Relaxed structures: BeSb2

The amount of Pb in BeSb2 was varied, by putting it in place of one Sb atom (site 4 of 5) in cells of 72, 48 and 24 atoms. In each cell the atoms and the lattice relaxed.

Pb substituting for Sb (site 4 of 5) in BeSb2 (C2/c), 2.08% Pb, relaxed in r2SCAN:
72
Lattice="-0.0037 11.9276 0.0003 8.9413 -0.0025 8.857 8.9295 -5.9668 -8.8398" pbc="T T T"
Sb 10.928 2.233 -6.656
Sb 8.193 -0.52 -6.642
Sb 8.203 4.994 -6.619
Be 12.651 -2.237 -5.146
Be 9.691 0.738 -5.14
Be 6.708 3.732 -5.147
Sb 6.662 -2.215 -4.966
Sb 12.66 3.7 -4.955
Pb 9.657 6.701 -4.758
Sb 11.174 -0.748 -3.91
Sb 8.203 2.239 -3.89
Sb 5.226 5.225 -3.917
Be 8.123 -3.66 -3.673
Be 5.179 -0.724 -3.698
Be 11.203 5.142 -3.649
Sb 9.442 -2.207 -2.213
Sb 6.701 0.516 -2.216
Sb 12.657 0.964 -2.204
Sb 3.499 3.728 -2.241
Sb 9.91 3.699 -2.158
Sb 15.41 3.726 -2.224
Sb 12.666 6.47 -2.196
Sb 6.677 6.939 -2.194
Sb 3.936 9.699 -2.184
Be 17.126 -3.74 -0.684
Be 8.194 -0.722 -0.704
Be 11.177 2.204 -0.67
Be 2.24 5.225 -0.738
Be 14.173 5.215 -0.704
Be 5.189 8.203 -0.683
Sb 11.154 -3.733 -0.537
Sb 2.218 -0.731 -0.503
Sb 14.143 -0.749 -0.504
Sb 5.196 2.235 -0.536
Sb 17.119 2.223 -0.531
Sb 8.181 5.226 -0.511
Sb 9.685 0.731 0.535
Sb 0.775 3.723 0.529
Sb 12.677 3.721 0.549
Sb 3.719 6.696 0.516
Sb 15.661 6.678 0.528
Sb 6.704 9.696 0.545
Be 12.659 -2.24 0.708
Be 15.624 0.74 0.732
Be 3.697 0.762 0.728
Be 6.696 3.732 0.701
Be 9.665 6.703 0.729
Be 0.719 9.699 0.697
Sb 13.934 -3.746 2.185
Sb 11.169 -0.987 2.221
Sb 5.202 -0.505 2.216
Sb 7.965 2.235 2.195
Sb 5.215 4.997 2.215
Sb 11.171 5.446 2.218
Sb 8.419 8.202 2.237
Sb 2.444 2.225 2.25
Sb 14.374 2.221 2.254
Be 6.715 0.743 3.706
Be 12.679 6.701 3.707
Be 9.681 9.695 3.732
Sb 12.638 0.735 3.914
Sb 9.669 3.725 3.894
Sb 6.709 6.698 3.906
Sb 8.201 -0.74 4.938
Sb 5.22 2.237 4.956
Sb 11.186 8.199 4.961
Be 11.167 2.228 5.129
Be 8.18 5.215 5.144
Be 5.23 8.173 5.126
Sb 9.681 0.97 6.644
Sb 9.684 6.471 6.628
Sb 6.933 3.728 6.66

Pb substituting for Sb (site 4 of 5) in BeSb2 (C2/c), 2.08% Pb, relaxed in PBEsol:
72
Lattice="-0.0043 11.8402 0.0008 8.8839 -0.0027 8.7791 8.8661 -5.9239 -8.7558" pbc="T T T"
Sb 8.135 -0.498 -6.58
Sb 10.835 2.216 -6.594
Sb 8.149 4.942 -6.551
Be 12.567 -2.222 -5.082
Be 9.624 0.73 -5.087
Be 6.663 3.702 -5.085
Sb 6.606 -2.194 -4.912
Sb 12.572 3.67 -4.897
Pb 9.587 6.65 -4.699
Sb 11.097 -0.742 -3.878
Sb 8.15 2.221 -3.859
Sb 5.189 5.188 -3.887
Be 5.139 -0.716 -3.665
Be 8.061 -3.629 -3.646
Be 11.127 5.102 -3.616
Sb 9.359 -2.191 -2.192
Sb 6.653 0.493 -2.194
Sb 12.571 0.974 -2.18
Sb 3.456 3.699 -2.223
Sb 15.288 3.699 -2.201
Sb 12.58 6.402 -2.171
Sb 6.629 6.905 -2.17
Sb 3.925 9.628 -2.159
Sb 9.859 3.672 -2.13
Be 17.013 -3.711 -0.663
Be 8.137 -0.715 -0.693
Be 11.106 2.189 -0.651
Be 2.226 5.187 -0.73
Be 14.079 5.177 -0.69
Be 5.155 8.145 -0.666
Sb 11.074 -3.708 -0.522
Sb 2.202 -0.724 -0.489
Sb 14.047 -0.742 -0.485
Sb 5.156 2.215 -0.521
Sb 17.001 2.205 -0.512
Sb 8.123 5.19 -0.494
Sb 9.62 0.724 0.524
Sb 0.775 3.696 0.518
Sb 12.596 3.696 0.541
Sb 3.694 6.644 0.504
Sb 15.557 6.626 0.522
Sb 6.662 9.626 0.534
Be 12.57 -2.226 0.696
Be 15.517 0.736 0.728
Be 3.671 0.753 0.72
Be 6.647 3.702 0.689
Be 9.598 6.652 0.723
Be 0.715 9.626 0.683
Sb 13.823 -3.72 2.164
Sb 11.094 -0.999 2.203
Sb 5.167 -0.483 2.196
Sb 2.444 2.204 2.239
Sb 7.895 2.219 2.173
Sb 14.295 2.205 2.244
Sb 5.179 4.941 2.198
Sb 11.096 5.424 2.201
Sb 8.381 8.142 2.222
Be 6.672 0.737 3.675
Be 12.595 6.65 3.679
Be 9.618 9.622 3.71
Sb 12.551 0.729 3.889
Sb 9.601 3.699 3.87
Sb 6.665 6.646 3.88
Sb 8.148 -0.733 4.886
Sb 5.19 2.218 4.905
Sb 11.116 8.137 4.911
Be 11.089 2.212 5.078
Be 8.124 5.176 5.097
Be 5.197 8.113 5.075
Sb 9.617 0.979 6.587
Sb 6.906 3.701 6.606
Sb 9.62 6.405 6.569

Pb substituting for Sb (site 4 of 5) in BeSb2 (C2/c), 2.08% Pb, relaxed in HSE06:
72
Lattice="-0.0045 11.8616 -0.0008 8.8959 -0.004 8.8314 8.8947 -5.9335 -8.8239" pbc="T T T"
Sb 8.16 -0.526 -6.632
Sb 10.886 2.223 -6.645
Sb 8.167 4.968 -6.608
Be 12.599 -2.222 -5.142
Be 9.647 0.735 -5.136
Be 6.68 3.713 -5.14
Sb 6.638 -2.207 -4.96
Sb 12.605 3.677 -4.951
Pb 9.618 6.664 -4.761
Sb 11.125 -0.744 -3.906
Sb 8.167 2.23 -3.885
Sb 5.201 5.196 -3.909
Be 8.086 -3.645 -3.662
Be 5.16 -0.723 -3.691
Be 11.157 5.114 -3.642
Sb 9.407 -2.198 -2.213
Sb 6.673 0.52 -2.216
Sb 12.6 0.955 -2.207
Sb 3.487 3.708 -2.238
Sb 9.862 3.677 -2.16
Sb 15.345 3.703 -2.229
Sb 12.61 6.439 -2.198
Sb 6.646 6.897 -2.192
Sb 3.914 9.645 -2.182
Be 17.049 -3.722 -0.693
Be 8.154 -0.721 -0.71
Be 11.127 2.19 -0.679
Be 2.226 5.195 -0.74
Be 14.107 5.183 -0.714
Be 5.164 8.155 -0.687
Sb 11.106 -3.709 -0.543
Sb 2.21 -0.727 -0.505
Sb 14.08 -0.745 -0.515
Sb 5.175 2.225 -0.542
Sb 17.041 2.215 -0.54
Sb 8.145 5.197 -0.517
Sb 9.639 0.727 0.531
Sb 0.771 3.698 0.529
Sb 12.619 3.695 0.542
Sb 15.587 6.637 0.518
Sb 3.698 6.66 0.514
Sb 6.673 9.637 0.539
Be 12.601 -2.225 0.702
Be 15.555 0.736 0.723
Be 3.686 0.759 0.724
Be 6.666 3.713 0.697
Be 9.622 6.667 0.724
Be 0.716 9.648 0.697
Sb 13.875 -3.724 2.171
Sb 11.118 -0.978 2.21
Sb 5.178 -0.511 2.207
Sb 2.432 2.213 2.243
Sb 7.931 2.224 2.185
Sb 14.305 2.208 2.24
Sb 5.19 4.973 2.205
Sb 11.12 5.407 2.205
Sb 8.376 8.157 2.226
Be 6.681 0.74 3.692
Be 12.618 6.666 3.688
Be 9.634 9.643 3.715
Sb 12.581 0.73 3.896
Sb 9.625 3.7 3.878
Sb 6.677 6.66 3.889
Sb 8.16 -0.736 4.925
Sb 5.191 2.225 4.943
Sb 11.13 8.156 4.943
Be 11.113 2.211 5.115
Be 8.141 5.184 5.129
Be 5.202 8.125 5.112
Sb 9.634 0.96 6.625
Sb 6.893 3.703 6.64
Sb 9.635 6.443 6.607

Pb substituting for Sb (site 4 of 5) in BeSb2 (C2/c), 3.12% Pb, relaxed in r2SCAN:
48
Lattice="-2.9817 -5.9686 -8.8648 -2.9771 5.9383 -8.8458 11.928 0.0046 -0.0012" pbc="T T T"
Sb 5.245 -0.991 -15.497
Sb -0.743 -0.529 -15.507
Be 3.741 -2.236 -14.023
Be 0.764 0.722 -14.01
Sb -2.235 -2.277 -13.849
Pb 6.683 0.728 -13.644
Sb 2.256 -0.754 -12.784
Sb -0.725 2.218 -12.754
Be -3.664 -0.835 -12.518
Be 5.15 2.273 -12.508
Sb 0.517 -2.242 -11.112
Sb -2.218 0.488 -11.073
Sb 6.48 3.737 -11.076
Sb 6.935 -2.258 -11.042
Sb 3.697 0.96 -11.047
Sb 0.973 3.713 -11.037
Be -0.716 -0.765 -9.578
Be 5.226 5.224 -9.573
Be 8.218 -3.758 -9.548
Be 2.22 2.217 -9.531
Sb 2.233 -3.737 -9.415
Sb 5.22 -0.748 -9.37
Sb 8.198 2.217 -9.406
Sb -0.748 5.21 -9.355
Sb 6.719 -5.244 -8.354
Sb -2.202 -2.263 -8.326
Sb 0.747 0.718 -8.334
Sb 3.744 3.714 -8.317
Be 0.726 -5.198 -8.15
Be 3.723 -2.238 -8.165
Be -2.258 3.722 -8.162
Be 6.706 0.733 -8.138
Sb 5.001 -3.742 -6.69
Sb 8.216 -0.533 -6.656
Sb -0.986 2.218 -6.677
Sb -0.51 -3.757 -6.605
Sb 2.242 -0.984 -6.644
Sb 5.458 2.221 -6.615
Be 0.747 -2.238 -5.16
Be 9.707 0.736 -5.157
Sb 6.678 -2.224 -4.984
Sb 3.725 0.729 -4.962
Sb -0.738 -0.751 -3.929
Sb 8.217 2.236 -3.908
Be 5.192 -0.737 -3.709
Be 2.25 2.207 -3.729
Sb 6.707 0.518 -2.236
Sb 0.743 0.963 -2.224

Pb substituting for Sb (site 4 of 5) in BeSb2 (C2/c), 3.12% Pb, relaxed in PBEsol:
48
Lattice="-2.9647 -5.9319 -8.7769 -2.962 5.9044 -8.7592 11.8423 0.0026 0.006" pbc="T T T"
Sb -0.748 -0.506 -15.351
Sb 5.201 -0.998 -15.333
Be 3.708 -2.224 -13.867
Be 0.75 0.721 -13.868
Sb -2.229 -2.266 -13.704
Pb 6.631 0.713 -13.486
Sb 2.232 -0.745 -12.664
Sb -0.725 2.205 -12.633
Be -3.648 -0.831 -12.401
Be 5.104 2.265 -12.4
Sb 0.486 -2.23 -11.006
Sb -2.208 0.467 -10.962
Sb 6.407 3.716 -10.968
Sb 6.902 -2.249 -10.916
Sb 3.667 0.969 -10.937
Sb 0.977 3.691 -10.919
Be -0.715 -0.759 -9.481
Be 5.181 5.193 -9.472
Be 8.157 -3.738 -9.435
Be 2.203 2.208 -9.425
Sb 2.205 -3.714 -9.31
Sb 5.177 -0.74 -9.264
Sb 8.129 2.203 -9.301
Sb -0.75 5.184 -9.251
Sb 6.669 -5.219 -8.273
Sb 0.739 0.708 -8.261
Sb -2.186 -2.248 -8.25
Sb 3.717 3.693 -8.238
Be 0.715 -5.168 -8.067
Be 3.688 -2.225 -8.09
Be 6.651 0.731 -8.055
Be -2.249 3.698 -8.093
Sb 4.943 -3.72 -6.626
Sb 2.223 -0.994 -6.575
Sb 8.152 -0.509 -6.586
Sb -1.002 2.206 -6.62
Sb -0.496 -3.732 -6.527
Sb 5.434 2.208 -6.539
Be 0.741 -2.223 -5.094
Be 9.634 0.731 -5.098
Sb 6.619 -2.206 -4.922
Sb 3.696 0.723 -4.901
Sb -0.736 -0.74 -3.9
Sb 8.16 2.223 -3.87
Be 5.15 -0.732 -3.671
Be 2.229 2.193 -3.701
Sb 6.657 0.495 -2.209
Sb 0.735 0.975 -2.201

Pb substituting for Sb (site 4 of 5) in BeSb2 (C2/c), 3.12% Pb, relaxed in HSE06:
48
Lattice="-2.9552 -5.9399 -8.8354 -2.9529 5.9096 -8.8157 11.8697 0.0024 -0.0157" pbc="T T T"
Sb 5.238 -0.994 -15.457
Sb -0.721 -0.536 -15.461
Be 3.739 -2.225 -13.986
Be 0.776 0.721 -13.973
Sb -2.206 -2.267 -13.804
Pb 6.666 0.725 -13.616
Sb 2.26 -0.752 -12.747
Sb -0.707 2.208 -12.717
Be -3.63 -0.837 -12.474
Be 5.141 2.259 -12.47
Sb 0.534 -2.231 -11.08
Sb 6.909 -2.25 -11.018
Sb -2.195 0.497 -11.04
Sb 3.689 0.955 -11.017
Sb 0.974 3.695 -11.005
Sb 6.468 3.719 -11.048
Be -0.703 -0.766 -9.552
Be 5.21 5.193 -9.551
Be 8.19 -3.744 -9.531
Be 2.218 2.204 -9.506
Sb 2.236 -3.719 -9.392
Sb 5.205 -0.747 -9.352
Sb 8.17 2.204 -9.387
Sb -0.735 5.183 -9.329
Sb 6.697 -5.22 -8.335
Sb -2.182 -2.252 -8.3
Sb 0.751 0.714 -8.309
Sb 3.734 3.693 -8.296
Be 0.736 -5.17 -8.128
Be 3.715 -2.226 -8.143
Be 6.683 0.73 -8.12
Be -2.236 3.704 -8.133
Sb 4.994 -3.724 -6.676
Sb -0.966 2.207 -6.656
Sb -0.502 -3.74 -6.585
Sb 2.24 -0.98 -6.628
Sb 8.183 -0.542 -6.647
Sb 5.434 2.209 -6.602
Be 9.665 0.733 -5.155
Be 0.75 -2.224 -5.147
Sb 6.655 -2.216 -4.976
Sb 3.714 0.726 -4.954
Sb -0.73 -0.748 -3.915
Sb 8.18 2.222 -3.907
Be 5.172 -0.739 -3.703
Be 2.245 2.195 -3.719
Sb 6.677 0.523 -2.238
Sb 0.741 0.96 -2.219

Pb substituting for Sb (site 4 of 5) in BeSb2 (C2/c), 6.25% Pb, relaxed in r2SCAN:
24
Lattice="5.9187 -5.9342 -0.0088 5.9625 5.9782 -0.007 -2.9835 -0.0098 8.9302" pbc="T T T"
Sb 6.7 -2.207 0.506
Sb 9.665 0.754 0.522
Be 3.703 0.78 0.703
Be 6.68 3.756 0.687
Sb 5.201 -0.491 2.198
Sb 2.449 2.226 2.235
Sb 7.94 2.248 2.182
Sb 5.237 5.002 2.222
Be 6.696 0.765 3.711
Be 3.729 3.744 3.677
Sb 3.684 -2.215 3.861
Pb 0.724 0.758 4.05
Sb 8.174 -0.719 4.942
Sb 5.205 2.258 4.959
Be 5.108 -3.641 5.271
Be 2.264 -0.808 5.274
Sb 3.647 -4.981 6.701
Sb 0.937 -2.253 6.721
Sb 6.45 -2.168 6.674
Sb 3.732 0.542 6.667
Be 2.182 -3.738 8.245
Be 5.199 -0.697 8.197
Sb -0.764 -0.739 8.409
Sb 2.228 2.235 8.361

Pb substituting for Sb (site 4 of 5) in BeSb2 (C2/c), 6.25% Pb, relaxed in PBEsol:
24
Lattice="5.8735 -5.8897 -0.0103 5.9243 5.9405 -0.008 -2.9646 -0.011 8.8456" pbc="T T T"
Sb 6.655 -2.188 0.489
Sb 9.601 0.75 0.508
Be 3.676 0.779 0.689
Be 6.635 3.734 0.669
Sb 5.163 -0.466 2.173
Sb 2.448 2.208 2.222
Sb 7.868 2.237 2.154
Sb 5.21 4.955 2.208
Be 3.706 3.72 3.65
Be 6.649 0.765 3.672
Sb 3.652 -2.194 3.829
Pb 0.72 0.754 4.023
Sb 8.113 -0.708 4.882
Sb 5.171 2.244 4.902
Be 5.066 -3.613 5.208
Be 2.244 -0.802 5.22
Sb 3.613 -4.927 6.634
Sb 6.384 -2.146 6.603
Sb 3.705 0.524 6.602
Sb 0.944 -2.238 6.661
Be 5.162 -0.689 8.123
Be 2.165 -3.711 8.177
Sb -0.761 -0.73 8.339
Sb 2.209 2.221 8.292

Pb substituting for Sb (site 4 of 5) in BeSb2 (C2/c), 6.25% Pb, relaxed in HSE06:
24
Lattice="5.9024 -5.9069 -0.0098 5.9416 5.9462 -0.003 -2.972 -0.0048 8.8914" pbc="T T T"
Sb 6.681 -2.203 0.51
Sb 9.631 0.748 0.522
Be 3.693 0.772 0.701
Be 6.656 3.736 0.686
Sb 5.186 -0.495 2.189
Sb 2.446 2.215 2.229
Sb 7.917 2.239 2.176
Sb 5.218 4.982 2.217
Be 6.674 0.761 3.699
Be 3.716 3.725 3.664
Sb 3.676 -2.207 3.846
Pb 0.723 0.756 4.028
Sb 8.149 -0.716 4.928
Sb 5.19 2.251 4.944
Be 5.094 -3.628 5.246
Be 2.263 -0.798 5.248
Sb 6.432 -2.16 6.645
Sb 3.72 0.543 6.642
Sb 3.639 -4.958 6.672
Sb 0.936 -2.239 6.69
Be 2.181 -3.714 8.207
Be 5.183 -0.692 8.162
Sb 2.221 2.229 8.326
Sb -0.758 -0.732 8.369
